Relaxed structures from a DFT study of Ag on Nb's site at the 1/2⟨111⟩ screw dislocation in Nb (Im-3m)

They can include metastable forms and reference structures, such as a clean host or a free molecule. Learned potentials proposed many of the starting structures, and made any amorphous part.

The defect in the dipole's cell (AgNb404), relaxed in PBEsol with the first 222 atoms held:
405
Lattice="20.0833 -20.8592 1.4861 20.0833 20.8592 -1.4861 0 0 8.5031" pbc="T T T"
Nb 34.175 3.365 -0.151
Nb 6.013 5.881 -0.106
Nb 15.473 -1.025 0.122
Nb 30.237 1.029 0.224
Nb 10.142 3.651 0.221
Nb 30.234 5.734 0.209
Nb 27.484 -3.616 0.392
Nb 11.457 -8.085 0.644
Nb 11.462 -3.385 0.558
Nb 32.935 1.031 0.701
Nb 8.775 1.329 0.714
Nb 36.821 3.387 0.676
Nb 4.669 3.598 0.686
Nb 26.17 -1.316 1.019
Nb 18.139 -1.093 1.017
Nb 32.847 5.721 0.962
Nb 8.76 5.883 1.038
Nb 22.065 -3.538 1.114
Nb 18.024 -5.757 1.225
Nb 31.607 -1.334 1.165
Nb 7.447 -1.036 1.178
Nb 18.022 -15.104 1.255
Nb 22.016 -12.722 1.275
Nb 18.009 -10.43 1.293
Nb 22.019 -8.134 1.258
Nb 26.105 -5.878 1.344
Nb 14.088 -3.372 1.294
Nb 28.92 3.38 1.321
Nb 26.103 -10.428 1.428
Nb 14.072 -8.076 1.438
Nb 14.071 -12.788 1.451
Nb 35.56 1.017 1.526
Nb 3.401 1.272 1.47
Nb 10.148 -5.739 1.67
Nb 30.24 -3.655 1.658
Nb 10.145 -1.034 1.655
Nb 7.389 3.617 1.793
Nb 20.811 -1.182 1.946
Nb 31.551 3.379 1.945
Nb 20.809 -19.681 2.008
Nb 31.542 8.079 2.007
Nb 20.682 -5.812 2.14
Nb 24.762 -3.595 2.12
Nb 16.736 -3.391 2.119
Nb 28.871 -1.329 2.136
Nb 12.847 -1.041 2.131
Nb 20.678 -15.047 2.173
Nb 20.67 -10.429 2.211
Nb 16.691 -12.777 2.273
Nb 24.733 -12.705 2.3
Nb 24.736 -8.151 2.282
Nb 16.692 -8.084 2.259
Nb 12.761 -5.727 2.421
Nb 38.224 1.089 2.424
Nb 6.077 1.315 2.434
Nb 12.764 -10.432 2.472
Nb 28.852 -5.884 2.488
Nb 27.535 1.036 2.581
Nb 11.511 1.324 2.578
Nb 34.175 3.365 2.683
Nb 6.013 5.881 2.729
Nb 8.831 -3.384 2.768
Nb 23.49 -1.273 2.89
Nb 19.394 -3.457 3.008
Nb 15.473 -1.025 2.956
Nb 30.234 5.734 3.043
Nb 19.392 -17.403 3.054
Nb 19.336 -8.107 3.14
Nb 23.378 -5.862 3.127
Nb 30.237 1.029 3.058
Nb 10.142 3.651 3.055
Nb 15.39 -15.137 3.239
Nb 23.371 -14.994 3.162
Nb 19.334 -12.752 3.156
Nb 23.37 -10.428 3.205
Nb 15.388 -5.726 3.211
Nb 27.484 -3.616 3.227
Nb 15.38 -10.431 3.275
Nb 27.473 -12.699 3.39
Nb 27.478 -8.159 3.373
Nb 11.462 -3.385 3.392
Nb 11.457 -8.085 3.478
Nb 32.935 1.031 3.535
Nb 8.775 1.329 3.548
Nb 36.821 3.387 3.51
Nb 4.669 3.598 3.52
Nb 32.847 5.721 3.796
Nb 22.065 -3.538 3.949
Nb 26.17 -1.316 3.853
Nb 18.139 -1.093 3.851
Nb 8.76 5.883 3.872
Nb 22.059 -17.322 4
Nb 31.607 -1.334 3.999
Nb 7.447 -1.036 4.012
Nb 18.022 -15.104 4.089
Nb 22.016 -12.722 4.109
Nb 18.009 -10.43 4.128
Nb 22.019 -8.134 4.092
Nb 18.024 -5.757 4.059
Nb 14.088 -3.372 4.128
Nb 26.105 -5.878 4.179
Nb 28.92 3.38 4.155
Nb 14.071 -12.788 4.286
Nb 26.103 -10.428 4.262
Nb 14.072 -8.076 4.272
Nb 3.401 1.272 4.305
Nb 35.56 1.017 4.36
Nb 10.148 -5.739 4.504
Nb 30.24 -3.655 4.492
Nb 10.145 -1.034 4.489
Nb 7.389 3.617 4.627
Nb 20.809 -19.681 4.843
Nb 20.811 -1.182 4.78
Nb 31.551 3.379 4.78
Nb 31.542 8.079 4.841
Nb 20.678 -15.047 5.007
Nb 20.67 -10.429 5.046
Nb 20.682 -5.812 4.975
Nb 24.762 -3.596 4.954
Nb 16.736 -3.391 4.953
Nb 28.871 -1.329 4.97
Nb 12.847 -1.041 4.966
Nb 16.691 -12.777 5.107
Nb 24.733 -12.705 5.135
Nb 24.736 -8.151 5.116
Nb 16.692 -8.084 5.093
Nb 12.764 -10.432 5.306
Nb 28.852 -5.884 5.322
Nb 12.761 -5.727 5.255
Nb 38.224 1.089 5.258
Nb 6.077 1.315 5.268
Nb 27.535 1.036 5.416
Nb 11.511 1.324 5.412
Nb 34.175 3.365 5.518
Nb 8.831 -3.384 5.602
Nb 6.013 5.881 5.563
Nb 23.49 -1.273 5.725
Nb 19.394 -3.457 5.843
Nb 15.473 -1.025 5.79
Nb 19.392 -17.404 5.888
Nb 30.237 1.029 5.892
Nb 10.142 3.651 5.89
Nb 30.234 5.734 5.878
Nb 23.371 -14.994 5.996
Nb 19.334 -12.752 5.99
Nb 23.37 -10.427 6.039
Nb 19.336 -8.107 5.975
Nb 23.378 -5.862 5.961
Nb 15.388 -5.726 6.045
Nb 15.39 -15.137 6.073
Nb 15.38 -10.431 6.11
Nb 27.484 -3.616 6.061
Nb 27.473 -12.699 6.225
Nb 27.478 -8.159 6.207
Nb 11.462 -3.385 6.226
Nb 11.457 -8.085 6.313
Nb 36.821 3.387 6.344
Nb 32.935 1.031 6.37
Nb 8.775 1.329 6.382
Nb 4.669 3.598 6.355
Nb 32.847 5.721 6.63
Nb 26.17 -1.316 6.688
Nb 18.139 -1.093 6.686
Nb 8.76 5.883 6.706
Nb 22.059 -17.322 6.834
Nb 22.065 -3.538 6.783
Nb 31.607 -1.334 6.833
Nb 7.447 -1.036 6.847
Nb 18.022 -15.104 6.923
Nb 22.016 -12.722 6.943
Nb 22.019 -8.134 6.926
Nb 18.024 -5.757 6.894
Nb 18.009 -10.43 6.962
Nb 26.105 -5.878 7.013
Nb 14.088 -3.372 6.962
Nb 28.92 3.38 6.99
Nb 14.071 -12.788 7.12
Nb 26.103 -10.428 7.097
Nb 14.072 -8.075 7.106
Nb 3.401 1.272 7.139
Nb 35.56 1.017 7.195
Nb 10.148 -5.739 7.339
Nb 30.24 -3.655 7.327
Nb 10.145 -1.034 7.324
Nb 7.389 3.617 7.461
Nb 20.811 -1.182 7.614
Nb 31.551 3.379 7.614
Nb 20.809 -19.681 7.677
Nb 31.542 8.079 7.675
Nb 20.678 -15.047 7.841
Nb 20.682 -5.812 7.809
Nb 24.762 -3.595 7.789
Nb 16.736 -3.391 7.787
Nb 28.871 -1.329 7.804
Nb 12.847 -1.041 7.8
Nb 16.691 -12.777 7.942
Nb 20.67 -10.429 7.88
Nb 16.692 -8.084 7.927
Nb 24.733 -12.705 7.969
Nb 24.736 -8.151 7.951
Nb 12.764 -10.432 8.14
Nb 12.761 -5.727 8.089
Nb 38.224 1.089 8.092
Nb 6.077 1.315 8.103
Nb 28.852 -5.884 8.157
Nb 11.511 1.324 8.247
Nb 27.535 1.036 8.25
Nb 8.831 -3.384 8.437
Nb 23.49 -1.273 8.559
Nb 19.392 -17.403 8.723
Nb 19.394 -3.457 8.677
Nb 23.371 -14.994 8.831
Nb 19.334 -12.752 8.824
Nb 19.336 -8.107 8.809
Nb 23.378 -5.862 8.795
Nb 15.39 -15.137 8.907
Nb 15.38 -10.431 8.944
Nb 23.37 -10.427 8.874
Nb 15.388 -5.726 8.88
Nb 27.478 -8.159 9.042
Nb 27.473 -12.699 9.059
Nb 22.059 -17.322 9.669
Nb 20.986 17.398 -1.179
Nb 11.529 10.426 -0.654
Nb 27.612 10.428 -0.59
Nb 23.676 8.087 -0.375
Nb 15.657 8.151 -0.398
Nb 19.711 10.423 -0.355
Nb 15.66 12.696 -0.415
Nb 23.677 12.764 -0.39
Nb 19.695 5.821 -0.258
Nb 19.699 15.029 -0.289
Nb 23.644 3.39 -0.241
Nb 15.622 3.594 -0.24
Nb 19.572 1.18 -0.069
Nb 19.575 19.674 -0.131
Nb 10.148 8.155 0.206
Nb 36.981 -1.276 0.41
Nb 4.823 -1.021 0.352
Nb 26.305 8.073 0.443
Nb 14.262 10.424 0.441
Nb 26.305 12.782 0.43
Nb 14.279 5.874 0.536
Nb 26.294 3.368 0.585
Nb 22.365 5.735 0.644
Nb 18.37 8.143 0.633
Nb 22.356 10.425 0.592
Nb 18.372 12.706 0.616
Nb 22.366 15.116 0.614
Nb 18.324 17.316 0.713
Nb 31.623 -5.89 0.841
Nb 18.317 3.535 0.764
Nb 7.533 -5.726 0.919
Nb 22.243 1.088 0.862
Nb 14.213 1.312 0.859
Nb 35.716 -3.605 1.195
Nb 3.56 -3.395 1.202
Nb 28.923 8.08 1.236
Nb 12.906 8.154 1.341
Nb 12.911 12.695 1.324
Nb 24.983 10.426 1.445
Nb 12.897 3.612 1.487
Nb 24.993 5.725 1.504
Nb 16.975 10.424 1.493
Nb 21.063 12.78 1.542
Nb 24.991 15.128 1.475
Nb 17.01 5.871 1.589
Nb 21.063 8.069 1.557
Nb 17.017 14.977 1.556
Nb 10.147 -10.432 1.683
Nb 30.236 -8.16 1.674
Nb 20.987 3.454 1.703
Nb 20.99 17.398 1.657
Nb 24.909 1.02 1.756
Nb 16.892 1.269 1.824
Nb 34.37 -5.885 1.987
Nb 6.207 -3.372 2.03
Nb 11.531 5.881 2.226
Nb 11.53 10.425 2.184
Nb 27.618 10.427 2.238
Nb 34.306 -1.322 2.278
Nb 2.159 -1.093 2.29
Nb 27.62 5.723 2.293
Nb 15.65 8.151 2.431
Nb 15.653 12.696 2.413
Nb 23.679 12.768 2.438
Nb 28.856 -10.43 2.533
Nb 23.679 8.083 2.452
Ag 19.697 10.424 2.491
Nb 19.7 15.036 2.539
Nb 23.644 3.389 2.598
Nb 15.62 3.59 2.587
Nb 19.696 5.815 2.571
Nb 8.839 -8.083 2.708
Nb 19.574 19.676 2.704
Nb 19.571 1.179 2.766
Nb 32.993 -3.622 2.921
Nb 10.148 8.155 3.04
Nb 36.982 -1.276 3.243
Nb 4.823 -1.023 3.186
Nb 26.309 8.072 3.277
Nb 14.293 10.424 3.285
Nb 26.31 12.783 3.263
Nb 26.293 3.37 3.419
Nb 14.278 5.872 3.37
Nb 22.407 10.425 3.433
Nb 22.35 5.765 3.484
Nb 18.342 8.091 3.472
Nb 18.341 12.759 3.455
Nb 22.351 15.085 3.455
Nb 18.325 17.318 3.546
Nb 18.318 3.533 3.597
Nb 31.623 -5.888 3.676
Nb 22.242 1.089 3.696
Nb 14.212 1.31 3.696
Nb 7.534 -5.727 3.752
Nb 35.713 -3.602 4.022
Nb 3.562 -3.395 4.041
Nb 28.926 8.08 4.07
Nb 12.907 8.156 4.174
Nb 12.91 12.694 4.158
Nb 12.897 3.61 4.321
Nb 24.99 5.726 4.337
Nb 17.028 10.424 4.332
Nb 25.019 10.426 4.28
Nb 24.989 15.127 4.308
Nb 16.991 5.839 4.432
Nb 21.037 8.112 4.395
Nb 21.036 12.737 4.38
Nb 16.998 15.009 4.397
Nb 10.15 -10.432 4.519
Nb 30.236 -8.16 4.508
Nb 20.987 3.456 4.538
Nb 20.99 17.396 4.492
Nb 24.907 1.023 4.591
Nb 16.893 1.268 4.657
Nb 34.369 -5.885 4.821
Nb 6.207 -3.373 4.864
Nb 11.529 10.426 5.014
Nb 34.304 -1.319 5.115
Nb 2.158 -1.095 5.123
Nb 27.619 5.725 5.127
Nb 11.533 5.88 5.061
Nb 27.615 10.428 5.078
Nb 15.659 12.693 5.24
Nb 23.677 8.089 5.282
Nb 15.657 8.153 5.257
Nb 19.709 10.425 5.346
Nb 23.676 12.763 5.268
Nb 28.857 -10.43 5.368
Nb 23.644 3.39 5.428
Nb 15.62 3.591 5.426
Nb 19.696 5.82 5.399
Nb 19.7 15.03 5.367
Nb 8.842 -8.084 5.542
Nb 19.573 19.675 5.539
Nb 19.57 1.179 5.602
Nb 32.992 -3.621 5.755
Nb 10.148 8.156 5.874
Nb 4.822 -1.025 6.021
Nb 36.982 -1.276 6.078
Nb 26.307 8.069 6.114
Nb 14.274 10.424 6.126
Nb 26.307 12.786 6.1
Nb 14.276 5.876 6.205
Nb 26.294 3.368 6.253
Nb 22.36 5.746 6.327
Nb 18.367 8.139 6.297
Nb 22.357 10.424 6.259
Nb 18.369 12.709 6.279
Nb 22.362 15.105 6.299
Nb 18.319 3.538 6.435
Nb 18.325 17.314 6.384
Nb 31.624 -5.888 6.512
Nb 22.243 1.088 6.529
Nb 14.211 1.309 6.53
Nb 7.533 -5.728 6.587
Nb 35.714 -3.602 6.861
Nb 3.561 -3.395 6.871
Nb 28.925 8.08 6.906
Nb 12.91 8.155 7.007
Nb 12.915 12.695 6.989
Nb 25.009 10.426 7.102
Nb 24.989 15.125 7.14
Nb 12.898 3.611 7.157
Nb 24.991 5.729 7.168
Nb 21.038 8.11 7.232
Nb 17.021 10.424 7.168
Nb 21.039 12.739 7.216
Nb 17.006 14.996 7.217
Nb 30.235 -8.161 7.342
Nb 16.998 5.852 7.251
Nb 10.152 -10.432 7.352
Nb 24.909 1.019 7.425
Nb 20.984 3.454 7.371
Nb 16.892 1.269 7.492
Nb 34.368 -5.887 7.656
Nb 6.207 -3.372 7.698
Nb 34.304 -1.319 7.949
Nb 11.531 5.881 7.894
Nb 2.159 -1.093 7.957
Nb 27.618 5.723 7.962
Nb 28.854 -10.431 8.202
Nb 8.841 -8.084 8.378
Nb 32.993 -3.622 8.591

The host alone in the perfect supercell (Nb216), relaxed in PBEsol:
216
Lattice="21.3781 0 -0.9448 12.0252 20.8283 0 0 0 8.5031" pbc="T T T"
Nb 0 0 0
Nb 8.017 0 0
Nb 16.034 0 0
Nb 4.008 2.314 0
Nb 12.025 2.314 0
Nb 20.042 2.314 0
Nb 8.017 4.628 0
Nb 16.034 4.628 0
Nb 4.008 6.943 0
Nb 12.025 6.943 0
Nb 20.042 6.943 0
Nb 8.017 9.257 0
Nb 16.034 9.257 0
Nb 24.05 9.257 0
Nb 12.025 11.571 0
Nb 20.042 11.571 0
Nb 8.017 13.886 0
Nb 16.034 13.886 0
Nb 24.05 13.886 0
Nb 12.025 16.2 0
Nb 20.042 16.2 0
Nb 28.059 16.2 0
Nb 16.034 18.514 0
Nb 24.05 18.514 0
Nb 2.672 0 0.945
Nb 10.689 0 0.945
Nb 18.706 0 0.945
Nb 6.681 2.314 0.945
Nb 14.698 2.314 0.945
Nb 2.672 4.628 0.945
Nb 10.689 4.628 0.945
Nb 18.706 4.628 0.945
Nb 6.681 6.943 0.945
Nb 14.698 6.943 0.945
Nb 22.714 6.943 0.945
Nb 10.689 9.257 0.945
Nb 18.706 9.257 0.945
Nb 6.681 11.571 0.945
Nb 14.698 11.571 0.945
Nb 22.714 11.571 0.945
Nb 10.689 13.886 0.945
Nb 18.706 13.886 0.945
Nb 26.723 13.886 0.945
Nb 14.698 16.2 0.945
Nb 22.714 16.2 0.945
Nb 10.689 18.514 0.945
Nb 18.706 18.514 0.945
Nb 26.723 18.514 0.945
Nb 5.345 0 1.89
Nb 13.361 0 1.89
Nb 1.336 2.314 1.89
Nb 9.353 2.314 1.89
Nb 17.37 2.314 1.89
Nb 5.345 4.628 1.89
Nb 13.361 4.628 1.89
Nb 21.378 4.628 1.89
Nb 9.353 6.943 1.89
Nb 17.37 6.943 1.89
Nb 5.345 9.257 1.89
Nb 13.361 9.257 1.89
Nb 21.378 9.257 1.89
Nb 9.353 11.571 1.89
Nb 17.37 11.571 1.89
Nb 25.387 11.571 1.89
Nb 13.361 13.886 1.89
Nb 21.378 13.886 1.89
Nb 9.353 16.2 1.89
Nb 17.37 16.2 1.89
Nb 25.387 16.2 1.89
Nb 13.361 18.514 1.89
Nb 21.378 18.514 1.89
Nb 29.395 18.514 1.89
Nb 0 0 2.834
Nb 8.017 0 2.834
Nb 16.034 0 2.834
Nb 4.008 2.314 2.834
Nb 12.025 2.314 2.834
Nb 20.042 2.314 2.834
Nb 8.017 4.628 2.834
Nb 16.034 4.628 2.834
Nb 4.008 6.943 2.834
Nb 12.025 6.943 2.834
Nb 20.042 6.943 2.834
Nb 8.017 9.257 2.834
Nb 16.034 9.257 2.834
Nb 24.05 9.257 2.834
Nb 12.025 11.571 2.834
Nb 20.042 11.571 2.834
Nb 8.017 13.886 2.834
Nb 16.034 13.886 2.834
Nb 24.05 13.886 2.834
Nb 12.025 16.2 2.834
Nb 20.042 16.2 2.834
Nb 28.059 16.2 2.834
Nb 16.034 18.514 2.834
Nb 24.05 18.514 2.834
Nb 2.672 0 3.779
Nb 10.689 0 3.779
Nb 18.706 0 3.779
Nb 6.681 2.314 3.779
Nb 14.698 2.314 3.779
Nb 2.672 4.628 3.779
Nb 10.689 4.628 3.779
Nb 18.706 4.628 3.779
Nb 6.681 6.943 3.779
Nb 14.698 6.943 3.779
Nb 22.714 6.943 3.779
Nb 10.689 9.257 3.779
Nb 18.706 9.257 3.779
Nb 6.681 11.571 3.779
Nb 14.698 11.571 3.779
Nb 22.714 11.571 3.779
Nb 10.689 13.886 3.779
Nb 18.706 13.886 3.779
Nb 26.723 13.886 3.779
Nb 14.698 16.2 3.779
Nb 22.714 16.2 3.779
Nb 10.689 18.514 3.779
Nb 18.706 18.514 3.779
Nb 26.723 18.514 3.779
Nb 5.345 0 4.724
Nb 13.361 0 4.724
Nb 1.336 2.314 4.724
Nb 9.353 2.314 4.724
Nb 17.37 2.314 4.724
Nb 5.345 4.628 4.724
Nb 13.361 4.628 4.724
Nb 21.378 4.628 4.724
Nb 9.353 6.943 4.724
Nb 17.37 6.943 4.724
Nb 5.345 9.257 4.724
Nb 13.361 9.257 4.724
Nb 21.378 9.257 4.724
Nb 9.353 11.571 4.724
Nb 17.37 11.571 4.724
Nb 25.387 11.571 4.724
Nb 13.361 13.886 4.724
Nb 21.378 13.886 4.724
Nb 9.353 16.2 4.724
Nb 17.37 16.2 4.724
Nb 25.387 16.2 4.724
Nb 13.361 18.514 4.724
Nb 21.378 18.514 4.724
Nb 29.395 18.514 4.724
Nb 0 0 5.669
Nb 8.017 0 5.669
Nb 16.034 0 5.669
Nb 4.008 2.314 5.669
Nb 12.025 2.314 5.669
Nb 20.042 2.314 5.669
Nb 8.017 4.628 5.669
Nb 16.034 4.628 5.669
Nb 4.008 6.943 5.669
Nb 12.025 6.943 5.669
Nb 20.042 6.943 5.669
Nb 8.017 9.257 5.669
Nb 16.034 9.257 5.669
Nb 24.05 9.257 5.669
Nb 12.025 11.571 5.669
Nb 20.042 11.571 5.669
Nb 8.017 13.886 5.669
Nb 16.034 13.886 5.669
Nb 24.05 13.886 5.669
Nb 12.025 16.2 5.669
Nb 20.042 16.2 5.669
Nb 28.059 16.2 5.669
Nb 16.034 18.514 5.669
Nb 24.05 18.514 5.669
Nb 2.672 0 6.614
Nb 10.689 0 6.614
Nb 18.706 0 6.614
Nb 6.681 2.314 6.614
Nb 14.698 2.314 6.614
Nb 2.672 4.628 6.614
Nb 10.689 4.628 6.614
Nb 18.706 4.628 6.614
Nb 6.681 6.943 6.614
Nb 14.698 6.943 6.614
Nb 22.714 6.943 6.614
Nb 10.689 9.257 6.614
Nb 18.706 9.257 6.614
Nb 6.681 11.571 6.614
Nb 14.698 11.571 6.614
Nb 22.714 11.571 6.614
Nb 10.689 13.886 6.614
Nb 18.706 13.886 6.614
Nb 26.723 13.886 6.614
Nb 14.698 16.2 6.614
Nb 22.714 16.2 6.614
Nb 10.689 18.514 6.614
Nb 18.706 18.514 6.614
Nb 26.723 18.514 6.614
Nb 5.345 0 7.558
Nb 13.361 0 7.558
Nb 1.336 2.314 7.558
Nb 9.353 2.314 7.558
Nb 17.37 2.314 7.558
Nb 5.345 4.628 7.558
Nb 13.361 4.628 7.558
Nb 21.378 4.628 7.558
Nb 9.353 6.943 7.558
Nb 17.37 6.943 7.558
Nb 5.345 9.257 7.558
Nb 13.361 9.257 7.558
Nb 21.378 9.257 7.558
Nb 9.353 11.571 7.558
Nb 17.37 11.571 7.558
Nb 25.387 11.571 7.558
Nb 13.361 13.886 7.558
Nb 21.378 13.886 7.558
Nb 9.353 16.2 7.558
Nb 17.37 16.2 7.558
Nb 25.387 16.2 7.558
Nb 13.361 18.514 7.558
Nb 21.378 18.514 7.558
Nb 29.395 18.514 7.558

The defect in the perfect supercell (AgNb215), relaxed in PBEsol with the first 36 atoms held:
216
Lattice="21.3781 0 -0.9448 12.0252 20.8283 0 0 0 8.5031" pbc="T T T"
Nb 8.017 9.257 0
Nb 12.025 11.571 0
Nb 24.05 13.886 0
Nb 20.042 16.2 0
Nb 10.689 9.257 0.945
Nb 6.681 11.571 0.945
Nb 18.706 13.886 0.945
Nb 22.714 16.2 0.945
Nb 9.353 6.943 1.89
Nb 9.353 11.571 1.89
Nb 21.378 13.886 1.89
Nb 21.378 18.514 1.89
Nb 8.017 9.257 2.834
Nb 12.025 11.571 2.834
Nb 24.05 13.886 2.834
Nb 20.042 16.2 2.834
Nb 10.689 9.257 3.779
Nb 6.681 11.571 3.779
Nb 18.706 13.886 3.779
Nb 22.714 16.2 3.779
Nb 9.353 6.943 4.724
Nb 9.353 11.571 4.724
Nb 21.378 13.886 4.724
Nb 21.378 18.514 4.724
Nb 8.017 9.257 5.669
Nb 12.025 11.571 5.669
Nb 24.05 13.886 5.669
Nb 20.042 16.2 5.669
Nb 10.689 9.257 6.614
Nb 6.681 11.571 6.614
Nb 18.706 13.886 6.614
Nb 22.714 16.2 6.614
Nb 9.353 6.943 7.558
Nb 9.353 11.571 7.558
Nb 21.378 13.886 7.558
Nb 21.378 18.514 7.558
Nb 8.014 0.001 -0.001
Nb 16.04 0.004 0
Nb 3.992 2.316 -0.001
Nb 12.028 2.314 0.007
Ag 20.042 2.314 0
Nb 8.015 4.629 0
Nb 16.04 4.625 -0.001
Nb 24.044 4.625 -0.001
Nb 12.026 6.942 0.002
Nb 20.043 6.934 -0.001
Nb 16.035 9.257 -0.006
Nb 24.05 9.257 0.004
Nb 20.043 11.57 0
Nb 8.019 13.886 0.001
Nb 16.033 13.885 -0.002
Nb 12.024 16.2 -0.001
Nb 28.059 16.2 -0.004
Nb 16.032 18.515 -0.001
Nb 24.052 18.515 0.001
Nb 32.067 18.523 -0.001
Nb 2.666 0.003 0.945
Nb 10.691 0 0.944
Nb 6.678 2.315 0.937
Nb 14.714 2.313 0.944
Nb 10.692 4.628 0.945
Nb 6.68 6.942 0.944
Nb 14.699 6.942 0.945
Nb 22.707 6.93 0.941
Nb 18.707 9.257 0.945
Nb 14.698 11.573 0.947
Nb 22.712 11.571 0.944
Nb 10.688 13.887 0.945
Nb 26.723 13.886 0.946
Nb 18.705 18.516 0.943
Nb 26.722 18.515 0.946
Nb 18.686 4.665 0.958
Nb 14.696 16.2 0.95
Nb 30.708 20.795 0.965
Nb 5.344 -0.001 1.888
Nb 13.365 0 1.891
Nb 21.372 0.009 1.879
Nb 1.376 2.312 1.906
Nb 9.357 2.315 1.89
Nb 17.384 2.314 1.88
Nb 5.343 4.629 1.887
Nb 13.366 4.627 1.89
Nb 21.372 4.617 1.879
Nb 17.361 6.959 1.898
Nb 5.344 9.255 1.889
Nb 13.362 9.258 1.888
Nb 21.377 9.255 1.888
Nb 17.37 11.573 1.889
Nb 25.385 11.57 1.888
Nb 13.359 13.886 1.889
Nb 9.354 16.2 1.89
Nb 17.369 16.202 1.89
Nb 25.386 16.199 1.889
Nb 13.353 18.527 1.886
Nb 29.387 18.497 1.898
Nb 8.019 0 2.832
Nb 16.045 0.006 2.829
Nb 4.026 2.314 2.839
Nb 12.028 2.313 2.835
Nb 8.019 4.628 2.834
Nb 16.046 4.619 2.829
Nb 24.039 4.622 2.826
Nb 4.006 6.94 2.832
Nb 12.029 6.943 2.836
Nb 20.043 6.93 2.827
Nb 16.035 9.256 2.831
Nb 24.048 9.254 2.832
Nb 20.042 11.57 2.835
Nb 8.016 13.884 2.835
Nb 16.032 13.889 2.835
Nb 12.024 16.203 2.834
Nb 28.061 16.203 2.835
Nb 16.032 18.516 2.832
Nb 24.054 18.514 2.836
Nb 32.069 18.526 2.828
Nb 20.042 2.312 2.852
Nb 2.662 0.004 3.772
Nb 10.688 -0.001 3.779
Nb 18.713 0.009 3.788
Nb 6.68 2.315 3.776
Nb 14.689 2.313 3.787
Nb 22.705 2.314 3.786
Nb 10.689 4.629 3.779
Nb 18.71 4.62 3.787
Nb 6.679 6.941 3.779
Nb 14.699 6.939 3.783
Nb 22.719 6.95 3.784
Nb 18.71 9.256 3.78
Nb 14.696 11.575 3.78
Nb 22.714 11.572 3.777
Nb 10.687 13.887 3.779
Nb 26.722 13.883 3.779
Nb 14.698 16.202 3.779
Nb 18.704 18.517 3.78
Nb 26.723 18.517 3.785
Nb 5.339 -0.001 4.725
Nb 13.367 -0.002 4.723
Nb 21.373 0.009 4.714
Nb 9.353 2.314 4.724
Nb 17.38 2.314 4.716
Nb 5.338 4.63 4.724
Nb 13.367 4.629 4.723
Nb 21.37 4.62 4.713
Nb 17.365 6.952 4.715
Nb 5.345 9.258 4.722
Nb 13.36 9.258 4.724
Nb 21.373 9.255 4.72
Nb 17.371 11.571 4.725
Nb 25.387 11.574 4.724
Nb 13.36 13.886 4.723
Nb 9.358 16.201 4.727
Nb 17.371 16.199 4.724
Nb 25.386 16.199 4.726
Nb 13.366 18.505 4.732
Nb 29.39 18.506 4.719
Nb 20.041 2.316 5.65
Nb 8.017 0 5.668
Nb 16.045 0.006 5.676
Nb 4.018 2.316 5.66
Nb 12.026 2.314 5.671
Nb 8.017 4.63 5.669
Nb 16.045 4.624 5.674
Nb 24.039 4.623 5.674
Nb 4.008 6.939 5.663
Nb 12.027 6.94 5.668
Nb 20.04 6.931 5.674
Nb 16.034 9.255 5.669
Nb 24.049 9.254 5.668
Nb 20.044 11.57 5.669
Nb 8.017 13.885 5.67
Nb 16.035 13.882 5.667
Nb 12.021 16.201 5.668
Nb 28.061 16.202 5.671
Nb 16.032 18.518 5.665
Nb 24.052 18.516 5.669
Nb 32.067 18.526 5.675
Nb 2.66 0.01 6.618
Nb 10.687 0 6.614
Nb 18.713 0.011 6.623
Nb 6.678 2.316 6.613
Nb 14.68 2.315 6.608
Nb 22.699 2.314 6.621
Nb 10.687 4.629 6.615
Nb 18.712 4.619 6.622
Nb 6.677 6.943 6.612
Nb 14.7 6.941 6.615
Nb 22.722 6.96 6.604
Nb 18.708 9.254 6.614
Nb 14.699 11.568 6.613
Nb 22.715 11.573 6.613
Nb 10.689 13.887 6.613
Nb 26.724 13.887 6.615
Nb 14.696 16.201 6.616
Nb 18.702 18.514 6.612
Nb 26.725 18.516 6.615
Nb 17.33 2.316 7.54
Nb 21.401 4.662 7.537
Nb 13.369 18.498 7.549
Nb 5.341 0.002 7.558
Nb 13.363 0 7.561
Nb 9.35 2.314 7.558
Nb 5.341 4.629 7.557
Nb 13.362 4.63 7.559
Nb 17.378 6.93 7.561
Nb 5.346 9.258 7.559
Nb 13.362 9.255 7.558
Nb 21.377 9.257 7.557
Nb 17.372 11.571 7.559
Nb 25.387 11.571 7.557
Nb 13.361 13.884 7.559
Nb 9.354 16.202 7.56
Nb 17.369 16.199 7.56
Nb 25.386 16.202 7.559
Nb 29.403 18.527 7.562
Nb 4.009 6.942 8.501
Nb 12.045 20.792 8.488
